Monoclinic ScMgAg2Au3 from first principles

ScMgAg2Au3 was modelled from CaMgAg5 (I-4m2; itself a constructed crystal) by replacing 60% of the Ag by Au in an ordered pattern, then replacing Ca by Sc.

Method
The geometry is from r2SCAN (500 eV cutoff) under symmetry constraints. Values from the hybrid HSE06 and PBEsol follow a separate relaxation.

Computing times, on virtual CPUs of a shared AMD EPYC server
Method | k-points | One run
r2SCAN | 8×8×8 | 3.9 min on 1 CPU
PBEsol | 8×8×8 | 1.8 min on 1 CPU
HSE06 | 7×7×7 | 86 s on 8 CPUs
HSE12s | 7×7×7 | 83 s on 8 CPUs
One run is the wall time to compute the 7-atom cell from scratch, at fixed geometry with those k-points, plus any analysis of its bands, orbitals and charges, which differs between methods.

HSE06 tends to make a metal's bands too wide and its moments too large, so a GGA is often nearer to measurement. The density of states is a broadened average over interpolated bands, and can be 20% or more from the value at the Fermi level itself.

Structure
{"space_group": "C2 (No. 5)", "abc_angstrom": [5.339, 9.879, 5.501], "angles": [90, 117.18, 90], "sites": [["Mg", "2b", 0, 0.7515, 0.5], ["Sc", "2a", 0, 0.993, 0], ["Ag", "2b", 0, 0.2502, 0.5], ["Au", "2a", 0, 0.7026, 0], ["Au", "4c", 0.2949, 0.0003, 0.5957], ["Ag", "2a", 0, 0.3021, 0]]}

Properties
Formation energy (eV/atom): r2SCAN gives −0.400, HSE06 gives −0.378, PBEsol gives −0.393
Volume per atom (Å³): r2SCAN gives 18.43, HSE06 gives 18.64, PBEsol gives 17.99
Bulk modulus (GPa): r2SCAN gives 108, PBEsol gives 116
Density of states at E_F (states/eV per atom): r2SCAN gives 0.42, HSE06 gives 0.35, PBEsol gives 0.44
Shear modulus (GPa): r2SCAN gives 26, PBEsol gives 29
Debye temperature from elasticity (K): r2SCAN gives 194, PBEsol gives 204

It has no band gap in r2SCAN. It has none in HSE06 or HSE12s either.

Stability
At 0 K, PBEsol finds no imaginary vibration at the zone centre, though the machine-learned potential MACE-MPA-0 finds it unstable against strain.